Relaxed surfaces of ScZr2Ni2 (R-3)

Miller indices refer to the conventional cell with roughly a = 8.0 Å, c = 14.8 Å. A slab's termination, or an adsorbate's site, needn't be the most stable one. Unless it was free, the lattice is the bulk crystal's, which may come from another functional.

A (0001) slab (36 Ni, 18 Sc and 36 Zr atoms), relaxed in r2SCAN:
90
Lattice="7.9697 0 0 0 13.8039 0 0 0 29.7015" pbc="T T F"
Sc 0.02 13.757 7.409
Zr 5.11 0.755 8.746
Zr 4.871 4.049 8.739
Zr 6.028 9.098 8.718
Zr 0.858 10.88 8.735
Ni 7.278 2.045 8.828
Zr 2.109 2.127 8.762
Zr 1.024 7.555 8.75
Ni 6.564 12.105 8.833
Ni 2.185 13.374 8.84
Ni 2.462 4.945 9.101
Ni 6.443 6.552 9.054
Ni 3.043 9.226 9.076
Sc 4.053 11.606 9.26
Sc 7.932 4.476 9.353
Sc 3.953 6.914 10.398
Sc 0.057 13.8 10.496
Ni 0.821 2.413 10.931
Ni 5.648 5.011 10.927
Ni 1.457 6.382 10.928
Ni 4.772 9.329 10.894
Ni 1.751 11.892 10.886
Ni 5.536 13.277 10.904
Zr 3.169 0.472 11.302
Zr 6.024 2.436 11.303
Zr 7.062 7.457 11.332
Zr 1.93 9.336 11.344
Zr 6.859 10.875 11.275
Zr 2.905 3.908 11.352
Sc 3.997 11.48 12.408
Sc 0.002 4.619 12.457
Zr 0.851 1.759 13.5
Zr 5.065 5.289 13.475
Zr 2.065 6.772 13.484
Zr 4.834 8.628 13.468
Zr 1.097 12.2 13.482
Zr 6.019 13.663 13.485
Ni 6.441 2.802 13.904
Ni 2.33 4.213 13.923
Ni 7.159 6.813 13.915
Ni 2.494 9.676 13.9
Ni 6.308 11.085 13.872
Ni 3.172 13.718 13.881
Sc 3.98 2.288 14.216
Sc 0.004 9.215 14.185
Sc 7.966 4.589 15.516
Sc 3.99 11.516 15.485
Ni 4.798 0.086 15.821
Ni 1.662 2.719 15.829
Ni 5.476 4.128 15.802
Ni 0.811 6.991 15.786
Ni 5.64 9.591 15.779
Ni 1.529 11.002 15.797
Zr 1.951 0.141 16.216
Zr 6.873 1.604 16.22
Zr 3.136 5.176 16.234
Zr 5.905 7.032 16.217
Zr 2.905 8.515 16.226
Zr 7.119 12.045 16.202
Sc 7.968 9.185 17.244
Sc 3.973 2.324 17.293
Zr 5.065 9.896 18.349
Zr 1.111 2.928 18.427
Zr 6.039 4.468 18.357
Zr 0.908 6.347 18.369
Zr 1.946 11.367 18.399
Zr 4.801 13.332 18.399
Ni 2.434 0.527 18.797
Ni 6.219 1.912 18.816
Ni 3.198 4.475 18.808
Ni 6.513 7.422 18.774
Ni 2.322 8.793 18.774
Ni 7.148 11.391 18.77
Sc 7.913 0.004 19.206
Sc 4.017 6.89 19.304
Sc 0.037 9.327 20.349
Sc 3.916 2.198 20.442
Ni 4.927 4.578 20.626
Ni 1.527 7.252 20.648
Ni 5.508 8.859 20.601
Ni 5.784 0.43 20.861
Ni 1.406 1.699 20.868
Zr 5.861 11.677 20.939
Ni 0.692 11.759 20.874
Zr 7.112 2.924 20.966
Zr 1.941 4.706 20.984
Zr 6.946 6.249 20.951
Zr 3.099 9.755 20.962
Zr 2.859 13.049 20.955
Sc 7.949 0.047 22.293

A (0001) slab (18 Ni, 9 Sc and 18 Zr atoms), relaxed in r2SCAN with the first 15 atoms held:
45
Lattice="7.9697 0 0 -3.9849 6.902 0 0 0 28.5932" pbc="T T F"
Sc 0 4.601 12.4
Zr 0.872 1.753 13.509
Zr -2.902 5.27 13.509
Zr 2.03 6.78 13.509
Ni -1.509 2.811 13.861
Ni 2.305 4.19 13.861
Ni -0.797 6.803 13.861
Sc 3.985 2.301 14.226
Sc 0 4.601 15.475
Ni 4.781 0.099 15.84
Ni 1.68 2.712 15.84
Ni 5.493 4.091 15.84
Zr 1.954 0.122 16.193
Zr 6.887 1.632 16.193
Zr 3.113 5.149 16.193
Sc 0 0 7.467
Zr 5.059 0.7 8.757
Zr 2.061 2.171 8.757
Zr 4.834 4.032 8.757
Ni -0.746 2.09 8.876
Ni 2.547 5.211 8.876
Ni -1.802 6.503 8.876
Sc 0 4.601 9.228
Sc 0 0 10.537
Ni 0.781 2.424 10.923
Ni -2.276 5.014 10.923
Ni 1.495 6.367 10.923
Zr 3.111 0.501 11.294
Zr 5.98 2.444 11.294
Zr 2.863 3.957 11.294
Sc 3.985 2.301 17.257
Zr 1.088 2.951 18.391
Zr -1.973 4.484 18.391
Zr 0.885 6.369 18.391
Ni 2.478 0.496 18.784
Ni 6.301 1.897 18.784
Ni 3.176 4.508 18.784
Sc 0 0 19.356
Sc 3.985 2.301 20.308
Ni 5.537 0.343 20.691
Ni 1.514 1.935 20.691
Ni 4.903 4.624 20.691
Zr -0.882 2.892 20.982
Zr 1.922 4.692 20.982
Zr -1.04 6.22 20.982

A (10-11) slab (12 Ni, 6 Sc and 12 Zr atoms), relaxed in r2SCAN:
30
Lattice="6.7221 0 0 -1.9977 6.4184 0 0 0 26.4756" pbc="T T F"
Ni 2.589 2.178 7.618
Zr 3.782 4.487 7.891
Zr 0.56 3.645 8.231
Sc 4.861 1.369 8.623
Zr 1.549 0.246 9.161
Ni 1.922 5.497 9.216
Ni 5.272 3.889 9.743
Sc 2.738 2.885 10.238
Ni 0.052 1.983 10.294
Zr 3.844 5.718 11.113
Ni 3.512 0.55 11.201
Sc 0.482 4.627 11.427
Zr 5.061 2.349 12.26
Zr 1.391 1.287 12.564
Ni 2.869 3.811 12.732
Ni 0.587 3.541 13.743
Zr 2.065 6.065 13.912
Zr 5.117 5.003 14.216
Sc 2.974 2.725 15.049
Ni 1.941 0.384 15.274
Zr -0.388 1.634 15.362
Sc 0.717 4.467 16.238
Ni 3.404 5.369 16.181
Ni 4.906 3.464 16.733
Zr 3.905 0.688 17.314
Ni 1.533 1.855 17.26
Sc -1.406 5.984 17.853
Zr 2.895 3.707 18.244
Zr -0.326 2.865 18.584
Ni 0.867 5.174 18.858

A (11-20) slab (36 Ni, 18 Sc and 36 Zr atoms), relaxed in r2SCAN:
90
Lattice="6.7221 0 0 1.2687 20.1264 0 0 0 26.9546" pbc="T T F"
Sc 4.46 18.165 7.477
Sc 2.304 1.807 7.667
Sc 7.624 19.474 7.837
Ni 4.116 0.267 8.474
Ni 1.046 11.226 8.549
Zr 5.532 2.623 8.554
Zr 3.02 12.927 8.645
Zr 3.22 5.274 8.653
Zr 7.147 15.686 8.715
Ni 4.284 7.75 8.921
Ni 2.111 17.62 8.876
Ni 1.262 3.696 9.089
Zr 6.553 5.913 9.389
Ni 5.424 13.756 9.376
Ni 0.656 1.237 9.543
Ni 6.056 17.847 9.502
Zr 6.376 9.238 9.582
Zr 3.953 15.985 9.707
Ni 1.932 7.447 9.783
Ni 4.939 11.386 9.87
Zr 3.498 19.46 9.981
Zr 2.826 9.948 10.128
Ni 4.711 4.481 10.516
Ni 1.872 14.587 10.496
Zr 3.11 2.395 10.661
Zr 7.282 12.271 10.669
Zr 6.714 20.063 10.752
Sc 4.329 7.26 11.276
Sc 6.685 2.984 11.411
Sc 2.064 5.218 11.423
Sc 3.812 13.053 11.517
Sc 1.509 17.273 11.463
Sc 6.123 15.077 11.586
Ni 6.253 5.73 12.118
Zr 0.896 7.994 12.2
Ni 3.448 15.723 12.327
Zr 5.25 10.302 12.49
Zr 4.868 17.892 12.503
Zr 1.27 0.326 12.778
Ni 2.214 2.808 13.038
Ni 6.159 12.796 13.028
Ni 3.204 8.772 13.103
Zr 4.388 4.204 13.301
Ni 7.176 18.782 13.314
Zr 1.683 10.888 13.367
Ni 2.812 6.376 13.641
Zr 1.583 14.27 13.587
Zr 4.331 0.827 13.654
Ni 6.506 2.224 13.917
Ni 3.83 12.362 13.927
Ni 6.784 16.386 13.852
Zr 0.728 4.706 14.177
Zr 5.121 7.266 14.452
Zr 4.738 14.856 14.465
Ni 6.541 9.435 14.628
Zr 2.37 17.164 14.755
Ni 3.735 19.428 14.836
Sc 3.865 10.081 15.368
Sc 6.177 12.105 15.438
Sc 2.035 2.048 15.544
Sc 1.757 7.885 15.492
Sc 7.925 19.94 15.531
Sc 5.66 17.898 15.679
Zr 3.274 5.095 16.202
Zr 5.61 2.636 16.294
Zr 2.707 12.887 16.285
Ni 4.008 0.551 16.438
Ni 1.395 10.571 16.458
Zr 7.163 15.21 16.826
Zr 6.491 5.698 16.973
Ni 5.05 13.772 17.084
Zr 6.036 9.173 17.248
Ni 1.334 17.711 17.172
Ni 1.342 3.794 17.411
Zr 3.612 15.92 17.372
Ni 3.933 7.311 17.453
Ni 4.564 11.402 17.579
Zr 3.436 19.245 17.566
Ni 0.736 1.335 17.865
Ni 5.704 17.409 18.034
Ni 1.155 7.538 18.078
Zr 2.841 9.472 18.239
Zr 6.968 12.231 18.31
Zr 6.769 19.884 18.302
Zr 3.188 2.408 18.4
Ni 2.22 13.932 18.405
Ni 4.604 4.764 18.48
Sc 2.365 5.684 19.117
Sc 6.416 3.225 19.288
Sc 5.528 6.993 19.477

A (01-12) slab (18 Ni, 9 Sc and 18 Zr atoms), relaxed in r2SCAN with the first 17 atoms held:
45
Lattice="6.7221 0 0 0 7.9697 0 0 0 29.2899" pbc="T T F"
Ni 3.941 6.29 11.727
Sc 2.483 3.985 12.532
Zr 1.585 7.098 12.624
Ni 4.885 2.476 12.732
Ni 2.566 1.509 13.153
Zr 5.866 4.857 13.262
Sc 4.968 0 13.354
Ni 3.51 5.665 14.159
Zr 0.427 2.03 14.629
Ni 0.155 7.173 14.853
Zr 3.992 2.902 15.188
Sc 2.727 0 15.459
Zr 1.461 5.067 15.73
Ni 5.299 0.797 16.064
Zr 5.026 5.939 16.289
Ni 1.943 2.305 16.758
Sc 0.485 0 17.563
Sc 4.451 7.837 7.52
Zr 3.6 3.071 7.916
Ni 0.297 6.469 7.953
Sc 0.181 3.854 8.178
Zr 1.193 0.824 8.393
Ni 4.813 5.462 8.357
Ni 5.53 1.64 8.899
Zr 2.443 6.006 9.558
Ni 2.061 3.242 9.813
Zr 6.026 6.946 10.193
Sc 4.781 4.015 10.474
Zr 3.518 1.117 10.659
Ni 0.57 4.797 10.989
Zr 0.286 1.932 11.277
Ni 2.885 6.41 17.699
Zr 6.323 3.096 17.784
Ni 0.526 5.468 18.206
Zr 3.858 0.839 18.274
Sc 2.856 3.969 18.561
Ni 1.505 1.722 19.252
Zr 5.182 5.963 19.643
Ni 4.945 3.208 20.035
Zr 1.93 6.768 20.094
Zr 6.185 0.924 20.441
Sc 0.615 4.023 20.854
Ni 3.204 4.59 21.031
Zr 3.094 1.913 21.095
Ni 6.633 6.582 21.64

A (10-10) slab (30 Ni, 15 Sc and 30 Zr atoms), relaxed in r2SCAN:
75
Lattice="7.9697 0 0 0 14.7015 0 0 0 25.5403" pbc="T T F"
Zr 5.024 13.48 7.706
Ni 5.429 1.409 7.771
Sc 0.067 0.123 7.869
Sc 7.431 3.274 8.021
Zr 3.148 10.637 7.972
Ni 1.974 3.21 8.134
Ni 4.958 6.177 8.195
Sc 7.92 11.71 8.174
Zr 1.963 5.922 8.264
Ni 2.256 13.108 8.395
Ni 3.39 8.086 8.495
Zr 5.979 8.614 8.471
Zr 4.469 3.756 8.794
Ni 5.481 11.14 8.76
Zr 2.928 0.858 8.979
Ni 6.489 13.243 9.814
Ni 0.655 1.528 9.942
Zr 1.082 8.681 9.901
Zr 7.017 5.936 9.96
Ni 1.627 11.182 10.026
Zr 5.898 1.041 10.174
Ni 7.06 3.423 10.503
Zr 1.847 3.751 10.549
Sc 3.983 6.547 10.52
Sc 3.929 12.712 10.473
Sc 3.988 9.622 10.657
Zr 0.869 13.629 10.847
Ni 1.483 6.403 11.014
Ni 6.335 8.248 10.987
Zr 6.856 10.883 11.128
Zr 5.006 3.753 11.993
Zr 3.061 1.101 12.13
Ni 5.673 6.329 12.434
Ni 2.467 8.316 12.352
Sc 7.922 1.791 12.566
Zr 1.914 10.951 12.663
Ni 4.765 11.238 12.701
Sc 0 4.9 12.77
Ni 3.205 13.265 12.839
Zr 6.055 13.552 12.878
Sc 0.047 8.01 12.974
Ni 2.297 3.472 13.107
Ni 5.503 1.484 13.189
Zr 4.908 8.7 13.41
Zr 2.964 6.048 13.547
Zr 1.113 13.619 14.412
Ni 6.487 3.398 14.526
Ni 1.635 1.553 14.554
Zr 7.101 10.874 14.693
Sc 3.982 0.179 14.883
Sc 3.987 3.254 15.02
Zr 6.122 6.05 14.991
Ni 0.909 6.378 15.037
Sc 4.041 11.791 15.067
Zr 2.071 8.76 15.366
Ni 6.343 13.32 15.514
Zr 6.888 1.12 15.639
Zr 0.953 3.865 15.581
Ni 7.315 8.273 15.598
Ni 1.481 11.26 15.726
Zr 5.042 8.943 16.562
Zr 3.501 6.045 16.746
Ni 2.488 13.363 16.781
Ni 4.58 1.715 17.045
Zr 1.991 1.186 17.069
Ni 5.714 11.394 17.145
Ni 3.011 3.624 17.345
Zr 6.007 3.879 17.276
Ni 5.995 6.591 17.406
Sc 0.05 12.793 17.366
Sc 0.539 6.527 17.52
Zr 4.822 13.866 17.569
Sc 7.902 9.678 17.672
Ni 2.54 8.392 17.769
Zr 2.946 11.023 17.834

A (21-34) slab (30 Ni, 15 Sc and 30 Zr atoms), relaxed in r2SCAN:
75
Lattice="6.7221 0 0 2.7267 18.8503 0 0 0 24.7642" pbc="T T F"
Ni 5.166 17.528 7.745
Sc 7.169 6.645 7.789
Zr 1.334 3.391 7.877
Zr 4.798 4.311 8.019
Sc 7.576 11.162 7.959
Zr 3.962 7.735 8.132
Ni 4.816 10.343 8.199
Ni 6.688 13.643 8.222
Ni 3.349 12.266 8.322
Sc 7.462 16.129 8.389
Zr 4.323 14.986 8.515
Zr 0.345 0.054 8.56
Zr 3.675 1.118 8.582
Ni 2.737 5.564 8.56
Ni 1.656 8.706 8.589
Ni 7.312 4.896 9.645
Ni 2.758 16.483 9.907
Zr 6.207 9.128 10.007
Sc 5.32 12.381 9.962
Zr 8.594 13.492 10.035
Ni 1.758 1.379 10.125
Zr 3.078 10.201 10.101
Sc 5.329 17.467 10.147
Ni 7.846 18.397 10.064
Zr 6.143 2.561 10.378
Ni 6.185 14.77 10.381
Sc 2.949 3.701 10.502
Zr 5.154 6.047 10.578
Zr 2.057 7.065 10.69
Ni 7.603 11.287 10.921
Ni 5.321 10.761 11.93
Zr 4.152 15.194 11.95
Zr 7.714 16.161 11.864
Sc 3.088 18.622 11.887
Zr 3.79 0.906 12.029
Ni 4.82 3.703 12.28
Ni 6.712 7.315 12.274
Sc 0.729 4.689 12.382
Ni 1.468 2.063 12.49
Ni 3.361 5.675 12.484
Zr 4.39 8.472 12.735
Zr 6.755 13.034 12.815
Ni 5.585 17.467 12.834
Sc 7.819 9.606 12.877
Zr 3.193 12.067 12.9
Ni 3.303 16.941 13.844
Zr 6.123 2.312 14.074
Zr 3.026 3.331 14.186
Sc 5.231 5.677 14.262
Zr 2.037 6.817 14.386
Ni 4.722 13.458 14.383
Ni 6.422 7.999 14.639
Sc 5.578 10.761 14.617
Ni 3.061 9.831 14.7
Zr 2.313 14.736 14.729
Zr 7.829 18.026 14.664
Zr 1.973 0.249 14.758
Sc 5.587 15.847 14.803
Ni 8.149 11.745 14.857
Ni 0.868 4.482 15.119
Ni 6.524 0.672 16.175
Ni 5.443 3.814 16.204
Zr 4.505 8.259 16.182
Zr 7.835 9.323 16.204
Zr 6.584 13.242 16.249
Sc 3.445 12.099 16.376
Ni 7.558 15.962 16.442
Ni 4.219 14.585 16.543
Zr 4.218 1.643 16.632
Ni 6.091 17.885 16.566
Zr 3.382 5.066 16.745
Sc 3.331 17.066 16.806
Zr 6.846 5.987 16.888
Sc 1.011 2.733 16.976
Ni 5.741 10.7 17.019

A (01-15) slab (24 Ni, 12 Sc and 24 Zr atoms), relaxed in r2SCAN:
60
Lattice="7.9697 0 0 3.9849 12.5036 0 0 0 25.5152" pbc="T T F"
Ni 5.768 6.515 7.49
Ni 4.737 9.948 8.183
Zr 6.906 11.437 8.244
Zr 4.735 4.222 8.325
Sc 7.813 5.133 8.277
Sc 7.82 0.145 8.368
Sc 3.774 7.485 8.765
Ni 2.22 5.328 8.874
Zr 2.041 2.584 8.989
Ni 7.117 2.692 9.041
Zr 9.752 10.123 8.977
Zr 6.881 8.346 9.123
Ni 9.309 7.594 9.545
Zr 5.042 1.124 9.613
Ni 5.647 6.002 9.862
Ni 2.184 0.284 10.094
Zr 4.761 10.347 10.58
Ni 8.759 3.725 10.722
Ni 10.469 11.595 10.737
Zr 3.137 5.006 11.059
Zr 6.049 3.74 11.227
Sc 8.14 6.173 11.211
Sc 7.948 1.283 11.281
Sc 7.913 11.175 11.385
Ni 7.334 8.711 11.69
Zr 10.139 8.607 11.847
Ni 5.46 0.914 12.148
Zr 3.069 1.962 12.088
Zr 5.254 7.15 12.138
Ni 5.527 12.088 12.444
Ni 2.443 6.374 13.071
Zr 8.886 3.996 13.427
Ni 6.495 5.043 13.368
Zr 10.685 11.312 13.377
Zr 5.801 9.854 13.668
Ni 8.606 9.751 13.825
Sc 8.026 7.286 14.13
Sc 4.006 4.675 14.235
Zr 5.905 2.217 14.288
Sc 7.799 12.288 14.304
Zr 0.848 0.952 14.456
Ni 3.196 2.232 14.793
Ni 5.47 6.867 14.778
Zr 3.208 8.115 14.936
Ni 9.771 5.674 15.421
Ni 10.292 12.46 15.653
Zr 6.913 4.834 15.902
Ni 6.63 10.867 15.97
Zr 9.058 10.115 16.392
Ni 4.838 3.266 16.474
Zr 1.943 3.374 16.526
Zr 6.188 8.338 16.538
Ni 1.765 0.63 16.642
Sc 4.196 10.977 16.75
Sc 4.135 5.813 17.147
Sc 4.142 0.824 17.238
Zr 7.22 1.736 17.19
Zr 9.033 7.024 17.271
Ni 3.233 8.513 17.333
Ni 10.171 11.947 18.025

A (2-1-16) slab (30 Ni, 15 Sc and 30 Zr atoms), relaxed in r2SCAN with the first 23 atoms held:
75
Lattice="10.4261 0 0 -4.334 12.3869 0 0 0 24.4126" pbc="T T F"
Zr 4.919 9.655 10.496
Ni 0.232 10.031 10.545
Zr 3.585 6.538 10.606
Sc 2.071 11.801 10.651
Zr -0.887 4.954 11.719
Sc -3.707 12.078 11.674
Ni 2.467 1.461 11.781
Zr 8.206 1.837 11.829
Zr 6.573 7.158 12.087
Ni 4.773 4.776 12.154
Ni 1.449 6.521 12.169
Sc -0.818 8.094 12.206
Ni -3.085 9.667 12.243
Zr 2.217 9.03 12.326
Ni 4.017 11.412 12.259
Zr 4.919 1.963 12.583
Ni 0.232 2.34 12.632
Sc 2.071 4.109 12.738
Zr -0.749 11.233 12.694
Sc 6.719 4.387 13.762
Zr 5.205 9.65 13.806
Ni -1.867 6.156 13.868
Zr 3.872 6.533 13.916
Sc 4.757 2.398 7.468
Zr 2.102 4.719 7.929
Zr 3.587 7.947 7.891
Sc 3.636 11.126 7.91
Ni 6.638 4.268 7.962
Ni -1.366 7.845 8.06
Zr 0.419 10.297 8.058
Ni 5.887 0.231 8.187
Ni 2.254 2.032 8.19
Ni 5.816 9.646 8.171
Sc 6.542 7.148 8.32
Zr -3.575 12.104 8.301
Ni 4.486 5.391 8.383
Zr -1.285 5.089 8.468
Zr 7.925 1.953 8.614
Sc 0.598 7.438 9.547
Ni 2.408 9.255 9.574
Zr 3.5 0.31 9.702
Zr -2.251 9.598 9.774
Ni 9.168 0.061 9.912
Ni 5.826 1.917 10.006
Zr 0.521 2.55 9.989
Sc 3.598 3.413 10.135
Ni 1.221 5.052 10.172
Ni -2.134 6.753 10.167
Zr 6.616 4.384 10.362
Zr 2.174 11.804 14.05
Ni 0.498 9.434 14.246
Ni -2.857 11.136 14.241
Sc 9.526 0.388 14.278
Zr 2.177 1.251 14.424
Ni 7.298 1.884 14.406
Ni 3.956 3.74 14.5
Zr 0.615 6.59 14.638
Zr -0.802 3.491 14.711
Ni 6.382 6.932 14.839
Sc -2.234 8.75 14.865
Zr 5.199 1.848 15.799
Zr -0.351 11.098 15.944
Ni 4.305 10.797 16.03
Zr 1.939 4.084 16.111
Sc 2.248 9.04 16.092
Ni 0.444 1.769 16.223
Ni 7.237 3.57 16.226
Ni 2.975 6.542 16.242
Zr -2.055 5.891 16.355
Ni -0.27 8.343 16.353
Sc 5.154 5.061 16.503
Zr 5.203 8.24 16.522
Zr -3.738 11.468 16.484
Ni 2.153 11.92 16.45
Sc 8.367 1.403 16.944

A (02-21) slab (24 Ni, 12 Sc and 24 Zr atoms), relaxed in r2SCAN with the first 24 atoms held:
60
Lattice="7.9697 0 0 -3.9849 10.0674 0 0 0 28.5027" pbc="T T F"
Ni 1.509 7.477 11.808
Zr 6.015 0 12.017
Ni 3.188 0.348 12.076
Ni 4.781 2.32 12.336
Zr 1.954 2.668 12.394
Ni 2.476 5.258 12.603
Sc 0 5.497 13.183
Ni -2.305 7.162 13.151
Zr -2.902 9.722 13.488
Zr 4.857 4.673 13.552
Sc 0 8.49 13.886
Zr -0.872 2.24 14.219
Zr 2.902 7.258 14.283
Sc 3.985 1.416 14.588
Ni 2.305 9.818 14.62
Ni 1.509 1.655 15.168
Zr 2.03 4.245 15.377
Ni -0.797 4.593 15.435
Ni 0.797 6.565 15.695
Zr -2.03 6.913 15.754
Ni -1.509 9.503 15.963
Ni 5.665 1.34 16.511
Sc 3.985 9.742 16.543
Zr 5.067 3.9 16.847
Zr 3.162 4.024 7.876
Sc -0.123 2.297 7.997
Ni 1.797 0.404 8.254
Ni 5.46 3.17 8.765
Zr -1.943 5.743 8.784
Ni 3.479 6.31 8.849
Ni -2.962 8.268 8.933
Zr 2.111 8.509 9.119
Ni 6.267 0.95 9.554
Ni 1.628 2.93 9.634
Sc 3.723 1.269 9.662
Zr 1.218 5.46 10.14
Zr 0.719 0.35 10.364
Sc 4.036 4.219 10.656
Zr -0.849 8.13 10.763
Zr -1.014 3.106 10.944
Ni -1.629 5.663 11.249
Sc 4.022 7.245 11.211
Zr 0.861 8.931 16.876
Sc -0.025 2.592 17.159
Zr 2.854 1.504 17.632
Zr 3.083 6.546 17.648
Sc 0.034 5.524 17.879
Ni 2.351 3.986 18.038
Ni 5.487 6.052 18.714
Zr -2.007 8.539 18.703
Ni 0.642 0.708 19.037
Zr 5.932 1.092 19.039
Ni 3.159 8.899 18.989
Ni 6.471 3.671 19.25
Zr 0.901 7.852 19.696
Sc 4.05 4.216 19.909
Zr 0.872 3.085 19.962
Ni 1.769 5.563 20.05
Zr -1.021 5.678 20.714
Sc 3.867 7.243 20.702

A (11-23) slab (24 Ni, 12 Sc and 24 Zr atoms), relaxed in r2SCAN with the first 23 atoms held:
60
Lattice="6.7221 0 0 -1.9977 12.9703 0 0 0 27.143" pbc="T T F"
Zr -0.856 7.528 11.491
Ni 4.885 5.129 11.926
Ni 3.51 8.621 12.004
Ni 0.155 10.28 12.059
Sc 2.727 11.249 12.308
Ni 3.941 0.908 12.611
Ni -1.423 12.218 12.557
Ni 2.566 4.4 12.689
Zr 1.585 2 13.125
Sc 4.968 3.087 13.46
Zr 1.461 8.679 13.683
Zr 0.427 5.453 13.847
Zr 5.026 9.7 13.86
Zr 3.992 6.474 14.024
Sc 0.485 12.066 14.247
Zr 5.866 0.183 14.582
Ni 2.888 10.753 15.018
Ni 3.51 1.275 15.096
Ni 0.155 2.935 15.151
Sc 2.727 3.904 15.399
Ni 5.299 4.873 15.648
Ni 1.943 6.533 15.703
Ni 0.568 10.025 15.781
Zr 3.407 10.579 7.716
Zr 2.337 7.219 7.936
Sc 4.415 0.85 8.011
Zr 0.117 11.568 7.974
Zr -0.786 8.461 8.241
Zr 1.254 1.967 8.557
Ni 4.752 12.692 8.69
Sc 4.825 5.373 8.904
Ni 2.109 4.674 8.974
Ni 5.621 2.737 9.131
Ni 0.476 6.533 9.433
Ni 3.907 8.188 9.544
Ni 2.56 11.839 9.61
Zr 1.577 9.376 10.091
Sc 4.965 10.518 10.368
Zr 3.48 3.089 10.579
Zr 0.441 12.899 10.747
Zr 0.305 4.115 10.806
Zr 5.995 0.856 10.939
Sc 2.598 6.367 11.042
Zr -0.455 7.689 16.242
Sc 2.875 8.763 16.602
Zr 1.423 1.232 16.687
Zr -1.592 10.95 16.834
Zr 5.014 2.319 17.012
Zr 2.009 12.056 17.123
Sc 0.467 4.829 17.468
Zr 3.769 5.887 17.527
Ni 2.634 3.344 17.884
Ni 1.403 7.217 18.012
Ni 4.89 8.518 18.208
Ni -0.147 12.232 18.547
Ni 3.425 10.443 18.631
Ni 0.449 2.4 18.652
Sc 0.643 9.624 18.732
Zr 6.234 0.064 19.01
Sc 2.973 1.334 19.395

A (12-32) slab (30 Ni, 15 Sc and 30 Zr atoms), relaxed in r2SCAN:
75
Lattice="10.4261 0 0 -2.576 10.5164 0 0 0 27.2979" pbc="T T F"
Sc 5.109 6.937 7.771
Ni 7.713 1.255 7.998
Zr 3.356 3.513 8.36
Sc 6.546 4.148 8.482
Ni 7.644 7.057 8.592
Zr -0.042 2.09 8.747
Zr 3.161 10.039 8.782
Ni 5.341 2.022 8.937
Ni 0.573 9.148 8.858
Ni -1.561 10.284 9
Zr 1.911 6.746 9.116
Zr 6.411 9.593 9.054
Ni 4.157 5.462 9.539
Zr -1.186 5.088 9.578
Ni 4.157 8.003 9.783
Sc 2.998 1.007 10.146
Sc 7.704 1.846 10.254
Zr -1.267 8.17 10.468
Zr 6.34 6.593 10.679
Zr 1.672 3.985 10.93
Ni 5.581 0.799 11.179
Ni -0.739 3.121 11.152
Zr 4.856 3.439 11.221
Sc 1.709 8.915 11.233
Ni 7.402 4.251 11.306
Ni 0.63 6.405 11.251
Zr -0.04 0.516 11.492
Zr 4.81 9.553 11.876
Sc 3.386 6.452 12.038
Ni -0.473 9.895 12.348
Ni 2.199 1.888 12.447
Sc -1.347 5.602 12.695
Zr 7.329 2.286 13.293
Zr 7.488 8.456 13.331
Zr 4.345 0.809 13.449
Ni 1.368 5.641 13.523
Sc 0 3.02 13.649
Ni 5.029 7.685 13.623
Ni 2.821 8.871 13.675
Ni 9.058 0.399 13.775
Zr 6.081 5.231 13.849
Zr 3.097 3.754 14.005
Zr 0.362 8.101 13.967
Sc 1.347 0.437 14.603
Ni 8.227 4.152 14.851
Ni 8.323 6.661 14.949
Sc 4.464 10.104 15.26
Zr 3.04 7.003 15.422
Zr 0.04 5.524 15.806
Ni 3.024 1.788 15.992
Ni 7.22 10.151 16.046
Zr 5.57 2.601 16.077
Ni 0.739 2.919 16.146
Ni 4.845 5.241 16.119
Sc 6.141 7.641 16.065
Zr 8.754 2.055 16.368
Zr 1.511 9.963 16.619
Zr -1.309 8.386 16.83
Sc 2.722 4.193 17.044
Sc 7.428 5.033 17.151
Ni 3.693 8.553 17.515
Zr 1.186 0.951 17.719
Ni 6.269 0.578 17.758
Zr 1.439 6.963 18.244
Zr 5.939 9.81 18.182
Ni -1.015 6.272 18.298
Ni 5.085 4.018 18.361
Ni 7.277 7.408 18.44
Zr 4.689 6.517 18.516
Zr 0.042 3.95 18.551
Ni 0.207 9.499 18.706
Sc 3.88 1.892 18.816
Zr 7.07 2.527 18.938
Ni 2.713 4.785 19.3
Sc 2.741 9.62 19.527
